Relaxed point defects in In3NaSe3 (Pnnm)

Each is one defect in a periodic cell, named by the atoms that it adds and removes. Nearby atoms may have rearranged, and its site needn't be the most stable one. Unless it was free, the lattice is the bulk crystal's, which may come from another functional.

One interstitial Na atom (In36Na13Se36, charge +1), relaxed in r2SCAN+rVV10:
85
Lattice="0 0 -12.164 0 -12.324 0 -14.9519 0 0" pbc="T T T"
Se -6.25 -1.822 -12.159
Se -8.768 -10.42 -12.114
Se -3.287 -10.427 -12.083
In -4.306 -7.956 -12.138
Na -8.713 -7.529 -12.148
In -2.741 -5.656 -12.148
Na -6.281 -4.692 -12.141
In -10.676 -4.261 -12.13
Na -13.747 -1.477 -10.151
In -4.661 -11.85 -10.131
Na -1.033 -10.877 -10.14
In -7.058 -10.46 -10.135
In -11.839 -10.409 -10.136
Se -1.228 -7.99 -10.142
Se -10.904 -7.939 -10.14
Se -6.194 -7.835 -10.147
Se -8.797 -4.423 -10.127
Se -13.676 -4.327 -10.144
Se -4.071 -4.304 -10.136
In -3.101 -1.851 -10.135
In -7.924 -1.799 -10.136
In -10.296 -0.412 -10.146
Se -8.765 -10.423 -8.152
Se -3.281 -10.416 -8.196
In -4.308 -7.947 -8.157
Se -13.663 -10.604 -8.09
In -14.56 -7.99 -8.094
Na -8.716 -7.529 -8.132
In -12.204 -6.588 -8.114
In -2.741 -5.649 -8.119
Na -6.281 -4.682 -8.124
In -10.678 -4.259 -8.123
In -0.365 -4.294 -8.111
Se -11.57 -1.768 -8.101
Se -6.25 -1.815 -8.116
Se -1.261 -1.685 -8.113
In -4.653 -11.866 -6.484
In -7.01 -10.326 -6.277
In -11.8 -10.435 -6.077
Se -10.872 -7.963 -6.082
Se -1.269 -7.972 -6.069
Se -6.145 -7.776 -6.106
Se -8.829 -4.537 -6.126
Se -4.085 -4.359 -6.096
Se -13.705 -4.288 -6.064
In -7.924 -1.979 -6.097
In -3.157 -1.886 -6.104
Na -13.75 -1.42 -6.079
In -10.217 -0.426 -6.082
Na -1.242 -10.832 -5.99
Na -6.217 -12.105 -4.053
Se -13.663 -10.616 -4.057
Se -8.503 -10.525 -4.055
In -4.225 -8.112 -4.064
In -14.551 -7.985 -4.055
Na -8.737 -7.699 -4.064
In -12.184 -6.601 -4.058
In -2.774 -5.71 -4.052
Na -6.277 -5.21 -4.056
In -0.423 -4.297 -4.055
Se -6.305 -2.408 -4.058
Se -11.537 -1.793 -4.061
Se -1.362 -1.675 -4.054
Se -3.555 -10.634 -4.048
In -10.639 -4.281 -4.045
Na -1.241 -10.848 -2.118
Se -13.705 -4.285 -2.05
In -10.213 -0.427 -2.053
In -11.796 -10.434 -2.037
Se -10.864 -7.962 -2.036
Se -1.27 -7.986 -2.039
Se -6.145 -7.782 -2.023
Se -8.827 -4.537 -1.967
Se -4.093 -4.37 -2.008
In -7.922 -1.981 -2.015
In -3.164 -1.898 -2.011
Na -13.751 -1.418 -2.044
In -7.018 -10.327 -1.831
In -4.673 -11.885 -1.611
Se -13.657 -10.607 -0.022
In -14.555 -7.993 -0.025
In -12.201 -6.588 -0.006
In -0.37 -4.292 -0.006
Se -11.562 -1.77 -0.024
Se -1.269 -1.684 -0.002

One interstitial In atom (In37Na12Se36, charge +1), relaxed in r2SCAN+rVV10:
85
Lattice="0 0 -12.164 0 -12.324 0 -14.9519 0 0" pbc="T T T"
Se -1.312 -1.787 -12.163
Se -13.379 -10.539 -12.147
Na -1.162 -10.434 -12.09
Na -13.653 -1.535 -10.263
Se -1.154 -8.286 -10.189
Se -10.778 -7.866 -10.159
Se -13.685 -4.366 -10.2
Se -8.737 -4.419 -10.182
Se -4.087 -4.429 -10.196
In -3.195 -1.95 -10.188
In -7.84 -1.821 -10.183
In -10.188 -0.403 -10.204
In -4.809 -11.992 -10.069
In -7.131 -10.522 -10.128
In -11.618 -10.356 -10.117
Se -6.247 -7.891 -10.128
Na -1.039 -11.252 -9.238
In -4.343 -8.074 -8.157
In -12.16 -6.537 -8.153
In -2.751 -5.783 -8.179
Na -6.276 -4.766 -8.185
In -0.376 -4.389 -8.175
In -10.601 -4.231 -8.163
Se -11.53 -1.765 -8.181
Se -1.283 -1.752 -8.178
Se -13.489 -10.59 -8.099
Se -3.489 -10.568 -8.092
Se -8.774 -10.463 -8.101
In -14.471 -8.03 -8.148
Na -8.65 -7.6 -8.105
Se -6.207 -1.906 -8.138
In -4.815 -12.04 -6.151
Se -13.679 -4.342 -6.151
In -3.148 -1.956 -6.164
Na -13.718 -1.452 -6.171
In -7.093 -10.494 -6.107
In -11.649 -10.388 -6.092
Se -1.199 -7.972 -6.126
Se -10.852 -7.881 -6.107
Se -6.174 -7.888 -6.12
Se -8.77 -4.474 -6.122
Se -4.053 -4.441 -6.147
In -7.88 -1.879 -6.123
In -10.217 -0.44 -6.141
Na -1.288 -10.775 -6.047
Se -13.572 -10.595 -4.154
Se -1.301 -1.82 -4.164
Se -3.515 -10.561 -4.14
Se -8.766 -10.46 -4.113
In -14.516 -8.008 -4.071
In -4.346 -8.04 -4.086
Na -8.666 -7.587 -4.101
In -12.171 -6.56 -4.072
In -2.747 -5.756 -4.114
Na -6.257 -4.766 -4.105
In -0.344 -4.424 -4.107
In -10.625 -4.246 -4.101
Se -6.191 -1.906 -4.122
Se -11.568 -1.784 -4.116
In -1.193 -11.286 -2.683
In -10.205 -0.41 -2.157
In -4.831 -12.033 -2.102
In -7.113 -10.503 -2.102
In -11.704 -10.398 -2.086
Se -10.818 -7.913 -2.076
Se -6.237 -7.877 -2.103
Se -8.746 -4.434 -2.092
Se -4.048 -4.403 -2.075
Se -13.698 -4.298 -2.055
In -3.112 -1.926 -2.065
In -7.858 -1.836 -2.101
Na -13.771 -1.412 -2.053
Se -1.179 -8.209 -1.992
In -2.776 -5.82 -0.059
Na -6.276 -4.679 -0.072
In -10.544 -4.193 -0.052
Se -6.202 -1.837 -0.07
Se -11.496 -1.742 -0.077
Se -3.798 -10.577 -0.023
Se -8.722 -10.504 -0.041
In -4.464 -8.052 -0.024
In -14.39 -7.917 -0.01
Na -8.637 -7.649 -0.043
In -12.056 -6.51 -0.04
In -0.409 -4.396 -0.04

One interstitial In atom (In37Na12Se36, charge +3), loosely relaxed in r2SCAN+rVV10:
85
Lattice="0 0 -12.164 0 -12.324 0 -14.9519 0 0" pbc="T T T"
Se -6.252 -1.817 -12.161
Se -1.249 -1.71 -12.153
Se -8.782 -10.445 -12.091
Se -3.353 -10.448 -12.104
In -4.317 -7.952 -12.13
Na -8.739 -7.532 -12.125
In -2.734 -5.667 -12.135
Na -6.283 -4.698 -12.132
In -10.643 -4.27 -12.14
Se -6.216 -7.845 -10.153
In -4.657 -11.861 -10.128
Na -1.068 -10.879 -10.146
In -7.044 -10.468 -10.133
In -11.873 -10.396 -10.138
Se -1.247 -7.996 -10.146
Se -10.926 -7.938 -10.142
Se -13.654 -4.358 -10.141
Se -8.766 -4.387 -10.127
Se -4.074 -4.308 -10.132
In -3.093 -1.869 -10.135
In -7.946 -1.747 -10.13
Na -13.742 -1.498 -10.146
In -10.338 -0.406 -10.139
Se -8.778 -10.446 -8.172
Se -3.338 -10.431 -8.181
In -4.32 -7.94 -8.177
Na -8.741 -7.531 -8.16
Se -13.682 -10.598 -8.09
In -14.577 -7.983 -8.09
In -12.207 -6.589 -8.097
In -2.735 -5.657 -8.119
Na -6.282 -4.69 -8.131
In -10.643 -4.271 -8.111
In -0.344 -4.326 -8.112
Se -11.57 -1.786 -8.105
Se -6.249 -1.808 -8.107
Se -1.244 -1.706 -8.123
In -4.682 -12.092 -6.661
In -6.979 -10.299 -6.4
In -8.004 -1.898 -6.158
Na -1.221 -10.867 -6.064
In -11.858 -10.415 -6.069
Se -10.856 -7.983 -6.068
Se -1.294 -7.996 -6.066
Se -6.146 -7.801 -6.107
Se -8.766 -4.485 -6.082
Se -4.094 -4.374 -6.071
Se -13.682 -4.299 -6.072
In -3.06 -1.967 -6.105
Na -13.751 -1.432 -6.098
In -10.313 -0.415 -6.073
Se -13.702 -10.608 -4.058
Se -8.408 -10.624 -4.058
Se -3.563 -10.623 -4.06
In -4.228 -8.079 -4.073
In -14.568 -7.977 -4.057
Na -8.695 -7.709 -4.069
In -12.182 -6.613 -4.063
In -0.373 -4.335 -4.054
Se -6.303 -2.009 -4.056
Se -11.56 -1.809 -4.057
Se -1.333 -1.691 -4.052
In -5.988 -11.789 -4.048
In -2.741 -5.714 -4.046
Na -6.284 -4.996 -4.049
In -10.635 -4.291 -4.046
Na -1.24 -10.878 -2.055
Se -10.847 -7.981 -2.055
In -11.853 -10.412 -2.049
Se -1.296 -8.006 -2.047
Se -6.142 -7.816 -2.032
Se -8.769 -4.49 -2.007
Se -4.099 -4.385 -2.028
Se -13.682 -4.297 -2.04
In -3.065 -1.979 -2.006
In -8.004 -1.906 -1.95
Na -13.75 -1.43 -2.018
In -10.308 -0.413 -2.049
In -6.998 -10.3 -1.714
In -4.71 -12.123 -1.429
Se -13.676 -10.601 -0.026
In -14.572 -7.987 -0.036
In -12.205 -6.59 -0.03
In -0.347 -4.328 0
Se -11.564 -1.783 -0.012

One interstitial In atom (In37Na12Se36, charge -1), relaxed in r2SCAN+rVV10:
85
Lattice="0 0 -12.164 0 -12.324 0 -14.9519 0 0" pbc="T T T"
Se -3.478 -10.564 -12.093
In -14.511 -8.23 -12.11
Se -14.168 -10.901 -11.731
Na -13.857 -1.39 -10.32
Se -10.903 -8.005 -10.16
Se -8.762 -4.432 -10.207
Se -4.065 -4.403 -10.174
Se -13.7 -4.314 -10.197
In -3.095 -1.946 -10.206
In -7.929 -1.789 -10.182
In -6.931 -10.443 -10.075
Se -1.213 -7.856 -10.093
Se -6.14 -7.832 -10.147
In -10.321 -0.413 -10.136
In -4.697 -12.006 -10.045
Na -1.359 -10.732 -9.973
In -12.02 -10.494 -10.035
Na -8.581 -7.591 -8.285
In -12.165 -6.51 -8.25
Se -8.688 -10.484 -8.154
In -2.728 -5.726 -8.153
Na -6.278 -4.702 -8.159
In -10.587 -4.247 -8.164
Se -11.639 -1.828 -8.163
Se -6.24 -1.841 -8.17
In -4.235 -8.066 -8.115
In -0.376 -4.311 -8.146
Se -1.282 -1.718 -8.145
Se -3.404 -10.569 -8.044
In -14.522 -7.905 -8.038
Se -13.598 -10.482 -7.842
In -11.355 -10.249 -6.335
Se -10.657 -7.723 -6.262
In -6.986 -10.512 -6.172
In -10.24 -0.491 -6.246
Na -1.235 -10.841 -6.053
Se -6.137 -7.896 -6.139
Se -8.756 -4.464 -6.121
Se -4.097 -4.438 -6.116
Se -13.698 -4.319 -6.107
In -3.155 -1.977 -6.133
In -7.872 -1.864 -6.109
In -4.696 -11.99 -6.009
Se -1.246 -7.955 -6.043
Na -13.836 -1.331 -6.038
Na -8.574 -7.598 -4.151
In -12.241 -6.72 -4.214
Se -11.576 -1.79 -4.173
Se -8.572 -10.479 -4.111
In -4.313 -8.117 -4.097
In -2.75 -5.823 -4.087
Na -6.284 -4.711 -4.085
In -0.4 -4.44 -4.089
In -10.719 -4.324 -4.113
Se -6.213 -1.854 -4.085
Se -1.356 -1.893 -4.11
Se -3.39 -10.578 -4.043
In -14.543 -8.366 -4.018
Se -14.375 -11.065 -3.807
In -11.71 -10.492 -3.583
Se -10.73 -7.851 -2.159
In -10.297 -0.396 -2.177
In -6.908 -10.504 -2.137
Se -6.157 -7.877 -2.066
Se -4.108 -4.462 -2.053
Se -13.672 -4.363 -2.085
Se -8.812 -4.426 -2.08
In -3.16 -2.013 -2.092
In -7.925 -1.813 -2.076
Na -13.823 -1.321 -2.115
In -4.648 -11.998 -1.993
Se -1.209 -7.96 -1.984
Na -1.305 -10.864 -1.751
In -11.186 -10.184 -0.634
In -12.194 -6.66 -0.107
In -0.381 -4.399 -0.07
Se -11.561 -1.755 -0.084
Se -1.312 -1.82 -0.094
Se -8.45 -10.557 -0.035
In -4.312 -8.077 -0.04
Na -8.598 -7.644 -0.047
In -2.729 -5.795 -0.029
Na -6.286 -4.662 -0.032
In -10.683 -4.272 -0.048
Se -6.257 -1.809 -0.036

One interstitial In atom (In37Na12Se36, charge -3), relaxed in r2SCAN+rVV10:
85
Lattice="0 0 -12.164 0 -12.324 0 -14.9519 0 0" pbc="T T T"
In -14.407 -8.393 -12.157
Se -3.519 -10.577 -12.128
In -12.148 -6.6 -12.093
Na -8.551 -7.533 -11.99
Se -14.357 -11.114 -11.844
In -11.847 -10.369 -10.471
Na -13.786 -1.319 -10.262
Se -8.704 -4.437 -10.194
Se -4.031 -4.445 -10.167
Se -13.706 -4.294 -10.185
In -3.082 -1.965 -10.187
In -7.917 -1.788 -10.165
In -4.761 -12.063 -10.117
In -6.98 -10.462 -10.143
Se -1.116 -7.863 -10.118
Se -10.762 -7.843 -10.051
Se -6.118 -7.844 -10.117
In -10.281 -0.339 -10.125
Na -1.405 -10.713 -10.008
Se -13.462 -10.505 -8.153
Se -8.662 -10.438 -8.163
In -2.686 -5.778 -8.15
Na -6.261 -4.712 -8.182
In -10.54 -4.235 -8.16
Se -6.176 -1.861 -8.174
Se -11.577 -1.821 -8.156
Se -3.467 -10.61 -8.084
In -4.23 -8.099 -8.102
In -14.42 -7.975 -8.071
Na -8.539 -7.542 -8.131
In -12.097 -6.511 -8.1
In -0.355 -4.312 -8.122
Se -1.279 -1.73 -8.122
Na -1.277 -10.835 -6.261
In -11.486 -10.299 -6.322
In -10.173 -0.433 -6.252
Se -10.644 -7.783 -6.15
In -7.025 -10.53 -6.135
Se -6.129 -7.919 -6.124
Se -8.669 -4.517 -6.143
Se -4.096 -4.497 -6.118
Se -13.687 -4.312 -6.084
In -3.16 -2.022 -6.12
In -7.847 -1.902 -6.128
In -4.748 -12.053 -6.024
Se -1.094 -8 -6.019
Na -13.781 -1.339 -5.951
Se -3.434 -10.613 -4.062
Se -8.668 -10.455 -4.11
In -4.335 -8.159 -4.066
Na -8.534 -7.598 -4.124
In -2.742 -5.892 -4.091
Na -6.294 -4.695 -4.067
In -0.391 -4.51 -4.075
In -10.695 -4.281 -4.108
Se -1.406 -2.007 -4.087
Se -6.202 -1.849 -4.075
Se -11.483 -1.712 -4.135
Se -14.676 -11.365 -4.014
In -12.139 -6.777 -4.009
In -14.448 -8.534 -3.939
In -12.172 -10.539 -3.652
In -7.037 -10.513 -2.073
Se -6.171 -7.895 -2.06
Se -13.668 -4.347 -2.08
Se -8.749 -4.316 -2.061
In -3.219 -2.039 -2.085
In -7.96 -1.718 -2.064
In -10.306 -0.171 -2.086
In -4.732 -12.005 -2.026
Se -1.168 -8.029 -1.974
Se -10.448 -7.507 -1.984
Se -4.122 -4.52 -2.049
Na -13.808 -1.256 -2.019
Na -1.366 -10.927 -1.797
In -11.675 -9.805 -1.073
In -0.374 -4.416 -0.068
In -10.65 -4.207 -0.056
Se -1.349 -1.881 -0.104
Se -11.528 -1.719 -0.073
Se -8.618 -10.413 -0.007
In -4.336 -8.09 -0.034
In -2.703 -5.846 -0.036
Na -6.281 -4.605 -0.037
Se -6.226 -1.775 -0.026

One interstitial In atom (In37Na12Se36, charge +2, atomic moments summing to 0.7 μB), relaxed in r2SCAN+rVV10:
85
Lattice="0 0 -12.164 0 -12.324 0 -14.9519 0 0" pbc="T T T"
In -0.357 -4.309 -12.161
Se -8.806 -10.444 -12.103
Se -3.323 -10.421 -12.088
In -4.319 -7.942 -12.135
Na -8.731 -7.532 -12.137
In -2.741 -5.651 -12.141
Na -6.283 -4.696 -12.134
In -10.67 -4.26 -12.124
Se -1.257 -1.695 -12.146
Na -1.048 -10.87 -10.152
Se -6.219 -7.845 -10.151
In -4.664 -11.83 -10.129
In -7.077 -10.468 -10.136
In -11.85 -10.4 -10.139
Se -1.238 -7.986 -10.147
Se -10.909 -7.938 -10.14
Se -8.783 -4.387 -10.125
Se -13.663 -4.341 -10.141
Se -4.079 -4.297 -10.132
In -7.934 -1.759 -10.134
In -3.114 -1.848 -10.135
Na -13.744 -1.486 -10.149
In -10.324 -0.409 -10.141
Se -8.791 -10.444 -8.156
Se -3.308 -10.41 -8.194
In -4.323 -7.934 -8.167
Se -13.674 -10.587 -8.095
In -14.565 -7.973 -8.103
Na -8.73 -7.535 -8.139
In -12.203 -6.586 -8.114
In -2.739 -5.648 -8.119
Na -6.284 -4.673 -8.119
In -10.671 -4.264 -8.121
In -0.354 -4.308 -8.117
Se -11.58 -1.777 -8.105
Se -6.255 -1.796 -8.102
Se -1.251 -1.693 -8.129
In -4.675 -12.01 -6.615
In -6.991 -10.311 -6.345
In -11.836 -10.42 -6.074
Se -10.866 -7.973 -6.074
Se -1.274 -7.946 -6.085
Se -6.127 -7.796 -6.082
Se -8.817 -4.529 -6.117
Se -4.083 -4.359 -6.085
Se -13.696 -4.291 -6.073
In -8.004 -1.955 -6.149
In -3.084 -1.927 -6.113
Na -13.756 -1.424 -6.083
In -10.283 -0.418 -6.082
Na -1.218 -10.817 -6.038
Se -13.685 -10.594 -4.059
Se -8.437 -10.644 -4.055
Se -3.435 -10.574 -4.061
In -4.163 -8.093 -4.067
In -14.573 -7.968 -4.058
Na -8.715 -7.763 -4.068
In -12.191 -6.608 -4.065
In -0.389 -4.315 -4.052
Se -6.396 -2.328 -4.061
Se -11.554 -1.802 -4.06
Se -1.345 -1.685 -4.053
In -5.966 -12.019 -4.048
In -2.756 -5.686 -4.046
Na -6.27 -5.201 -4.05
In -10.648 -4.292 -4.045
Na -1.236 -10.821 -2.076
Se -6.127 -7.806 -2.053
In -10.273 -0.415 -2.051
In -11.824 -10.415 -2.049
Se -10.858 -7.966 -2.048
Se -1.276 -7.956 -2.03
Se -8.821 -4.532 -1.97
Se -4.092 -4.365 -2.015
Se -13.692 -4.287 -2.038
In -8.002 -1.965 -1.966
In -3.09 -1.933 -1.997
Na -13.755 -1.418 -2.038
In -7.009 -10.31 -1.756
In -4.712 -12.04 -1.467
Se -13.662 -10.589 -0.029
In -14.558 -7.977 -0.025
In -12.2 -6.584 -0.01
Se -11.57 -1.772 -0.018
Se -6.257 -1.813 -0.006

One interstitial In atom (In37Na12Se36, charge -2, atomic moments summing to 0.6 μB), relaxed in r2SCAN+rVV10:
85
Lattice="0 0 -12.164 0 -12.324 0 -14.9519 0 0" pbc="T T T"
In -14.42 -8.324 -12.156
In -12.156 -6.591 -12.154
Se -3.504 -10.582 -12.12
Na -8.55 -7.547 -12.007
Se -14.257 -11.027 -11.787
In -11.935 -10.429 -10.327
Na -13.82 -1.353 -10.273
Se -8.728 -4.433 -10.19
Se -4.044 -4.43 -10.173
Se -13.712 -4.308 -10.189
In -3.092 -1.956 -10.192
In -7.923 -1.791 -10.175
In -10.295 -0.371 -10.155
In -4.759 -12.047 -10.114
In -7 -10.465 -10.128
Se -10.839 -7.91 -10.088
Se -6.131 -7.855 -10.131
Se -1.133 -7.861 -10.122
Na -1.395 -10.717 -10.006
Se -8.705 -10.479 -8.15
Na -8.56 -7.588 -8.177
In -2.705 -5.766 -8.155
Na -6.269 -4.707 -8.175
In -10.564 -4.224 -8.157
Se -11.595 -1.8 -8.161
Se -6.212 -1.847 -8.172
Se -3.466 -10.604 -8.085
In -4.238 -8.093 -8.113
In -14.45 -7.958 -8.067
In -12.131 -6.496 -8.14
In -0.368 -4.317 -8.127
Se -1.287 -1.731 -8.131
Se -13.487 -10.502 -8.034
In -11.382 -10.277 -6.353
Na -1.283 -10.867 -6.209
Se -10.662 -7.749 -6.175
In -10.21 -0.486 -6.199
In -7.027 -10.538 -6.141
Se -6.136 -7.927 -6.135
Se -8.712 -4.488 -6.126
Se -4.103 -4.483 -6.119
Se -13.695 -4.319 -6.093
In -3.165 -2.012 -6.12
In -7.85 -1.89 -6.112
In -4.736 -12.036 -6.027
Se -1.133 -8.006 -6.031
Na -13.816 -1.344 -5.973
Na -8.507 -7.603 -4.16
Se -3.421 -10.61 -4.062
Se -8.647 -10.465 -4.102
In -4.329 -8.153 -4.078
In -2.746 -5.876 -4.096
Na -6.291 -4.683 -4.064
In -0.397 -4.488 -4.082
In -10.707 -4.307 -4.102
Se -1.399 -1.972 -4.091
Se -11.532 -1.759 -4.136
Se -6.199 -1.838 -4.077
Se -14.565 -11.291 -3.98
In -14.469 -8.511 -3.982
In -12.164 -6.778 -4.023
In -12.012 -10.53 -3.622
In -7.005 -10.511 -2.087
Se -6.16 -7.898 -2.063
Se -4.116 -4.507 -2.052
Se -13.671 -4.365 -2.083
Se -8.769 -4.317 -2.058
In -3.211 -2.033 -2.085
In -7.945 -1.735 -2.066
Na -13.815 -1.278 -2.05
In -10.303 -0.249 -2.114
In -4.71 -12 -2.022
Se -1.164 -8.034 -1.988
Se -10.429 -7.486 -2.026
Na -1.328 -10.931 -1.784
In -11.409 -9.828 -0.962
In -0.382 -4.406 -0.071
Se -1.339 -1.851 -0.102
Se -11.552 -1.726 -0.078
Se -8.611 -10.448 -0.031
In -4.326 -8.094 -0.037
In -2.714 -5.832 -0.033
Na -6.28 -4.609 -0.045
In -10.653 -4.21 -0.048
Se -6.234 -1.772 -0.024

One interstitial In atom (In37Na12Se36, charge -4, atomic moments summing to 0.6 μB), loosely relaxed in r2SCAN+rVV10:
85
Lattice="0 0 -12.164 0 -12.324 0 -14.9519 0 0" pbc="T T T"
Se -6.192 -1.749 -12.158
Se -3.534 -10.583 -12.124
Se -8.588 -10.412 -12.128
In -12.15 -6.597 -12.136
Na -8.559 -7.529 -12.009
Se -14.368 -11.16 -11.848
In -11.853 -10.365 -10.518
Se -1.091 -7.865 -10.166
Se -8.682 -4.424 -10.18
Se -4.007 -4.448 -10.181
Se -13.701 -4.288 -10.178
In -3.079 -1.964 -10.185
In -7.91 -1.77 -10.156
Na -13.772 -1.323 -10.239
In -4.763 -12.074 -10.109
In -6.952 -10.442 -10.116
Se -10.784 -7.838 -10.066
Se -6.125 -7.82 -10.107
In -10.282 -0.331 -10.116
Na -1.403 -10.712 -10.011
Se -13.466 -10.482 -8.19
Se -8.658 -10.432 -8.161
In -2.668 -5.787 -8.162
Na -6.236 -4.675 -8.196
Se -6.161 -1.821 -8.173
Se -3.463 -10.611 -8.077
In -4.217 -8.098 -8.098
In -14.433 -7.956 -8.085
Na -8.547 -7.539 -8.137
In -12.093 -6.504 -8.092
In -0.349 -4.303 -8.117
In -10.518 -4.232 -8.143
Se -11.549 -1.811 -8.124
Se -1.274 -1.726 -8.116
Na -1.255 -10.865 -6.275
In -11.526 -10.261 -6.317
Se -8.582 -4.51 -6.2
In -10.166 -0.377 -6.217
In -7.042 -10.541 -6.121
Se -1.177 -8.004 -6.08
Se -6.125 -7.938 -6.123
Se -10.643 -7.762 -6.149
Se -4.09 -4.52 -6.128
Se -13.694 -4.291 -6.077
In -3.18 -2.035 -6.123
In -7.845 -1.878 -6.133
In -4.757 -12.058 -6.023
Na -13.763 -1.346 -5.909
Se -3.442 -10.627 -4.062
Se -8.687 -10.455 -4.093
In -4.343 -8.177 -4.065
Na -8.548 -7.591 -4.12
In -2.738 -5.922 -4.099
Na -6.293 -4.657 -4.072
In -0.383 -4.55 -4.062
In -10.637 -4.241 -4.098
Se -1.462 -2.083 -4.082
Se -6.188 -1.822 -4.081
Se -11.438 -1.621 -4.086
Se -14.747 -11.538 -4.011
In -14.512 -8.55 -4.002
In -12.226 -6.698 -4.018
In -12.345 -10.508 -3.698
In -7.05 -10.533 -2.061
Se -6.179 -7.918 -2.066
Se -13.671 -4.323 -2.065
In -3.252 -2.07 -2.079
In -4.741 -12.019 -2.018
Se -1.202 -8.03 -1.974
Se -10.472 -7.533 -1.993
Se -4.124 -4.556 -2.046
Se -8.652 -4.317 -2.01
In -7.942 -1.697 -2.041
Na -13.795 -1.26 -2.017
In -10.286 -0.121 -2.012
Na -1.376 -10.93 -1.793
In -11.642 -9.866 -1.136
In -14.372 -8.433 -0.053
In -0.373 -4.395 -0.057
In -10.607 -4.225 -0.055
Se -1.364 -1.871 -0.112
In -4.347 -8.094 -0.032
In -2.661 -5.891 -0.048
Na -6.276 -4.59 -0.039
Se -11.51 -1.745 -0.041

One interstitial Se atom (In36Na12Se37, charge +2), loosely relaxed in r2SCAN+rVV10:
85
Lattice="0 0 -12.164 0 -12.324 0 -14.9519 0 0" pbc="T T T"
Se -3.366 -10.609 -12.124
In -4.241 -8.115 -12.101
In -2.749 -5.773 -12.12
Na -6.232 -4.948 -12.073
In -10.664 -4.259 -12.123
Se -6.071 -2.026 -12.065
Se -11.572 -1.722 -12.127
Se -1.296 -1.739 -12.137
Se -10.867 -7.953 -10.252
In -11.751 -10.433 -10.222
Se -1.275 -8.077 -10.199
Se -6.241 -7.972 -10.188
Se -13.691 -4.325 -10.167
In -4.719 -11.969 -10.115
In -7.109 -10.589 -10.12
Se -8.765 -4.462 -10.143
Se -4.074 -4.416 -10.102
In -7.857 -1.868 -10.14
In -3.148 -1.949 -10.105
Na -13.851 -1.453 -10.053
Na -1.306 -10.933 -10.029
In -10.251 -0.463 -9.947
Se -13.734 -10.611 -8.314
In -14.578 -7.994 -8.187
Na -8.696 -7.659 -8.226
In -12.196 -6.633 -8.22
Se -3.511 -10.55 -8.089
Se -8.785 -10.516 -8.098
In -4.408 -8.055 -8.138
In -2.762 -5.794 -8.121
Na -6.279 -4.664 -8.076
In -10.598 -4.354 -8.104
In -0.41 -4.374 -8.142
Se -11.627 -1.905 -8.126
Se -6.273 -1.807 -8.06
Se -1.29 -1.75 -8.095
In -11.921 -10.466 -6.277
Se -1.329 -7.987 -6.192
In -10.411 -0.502 -6.158
Na -1.318 -10.84 -6.113
In -7.062 -10.498 -6.137
Se -10.945 -7.995 -6.148
Se -6.227 -7.878 -6.08
Se -4.048 -4.405 -6.109
Se -13.714 -4.342 -6.103
In -3.141 -1.932 -6.083
In -7.961 -1.774 -6.062
In -4.725 -11.957 -6.048
Se -8.822 -4.402 -6.028
Na -13.801 -1.492 -5.963
Na -8.845 -6.965 -4.289
In -12.318 -6.491 -4.262
Se -13.826 -10.558 -4.228
In -14.675 -7.913 -4.153
In -4.329 -8.078 -4.068
In -2.773 -5.76 -4.06
Na -6.176 -4.719 -4.141
In -0.415 -4.35 -4.061
Se -6.228 -1.844 -4.09
Se -3.457 -10.572 -4.039
In -10.765 -4.153 -4.038
Se -11.623 -1.68 -3.959
Se -1.31 -1.749 -4.04
Se -8.437 -9.782 -3.91
Se -10.154 -11.466 -3.486
In -12.079 -10.018 -2.325
Na -1.231 -10.904 -2.081
Se -1.288 -8.04 -2.062
Se -10.936 -7.74 -2.139
In -4.655 -12.016 -1.971
Se -8.817 -4.634 -2.046
Se -4.084 -4.435 -2.021
Se -13.71 -4.333 -2.033
In -7.625 -2.216 -1.97
In -3.109 -1.994 -2.003
Na -13.76 -1.461 -1.966
In -6.875 -10.426 -1.86
Se -6.078 -7.846 -1.931
In -9.617 -0.54 -1.263
Se -13.499 -10.658 -0.219
Na -8.704 -7.572 -0.186
Se -8.81 -10.507 -0.053
In -14.583 -8.024 -0.051
In -12.277 -6.537 -0.046
In -0.414 -4.349 -0.006
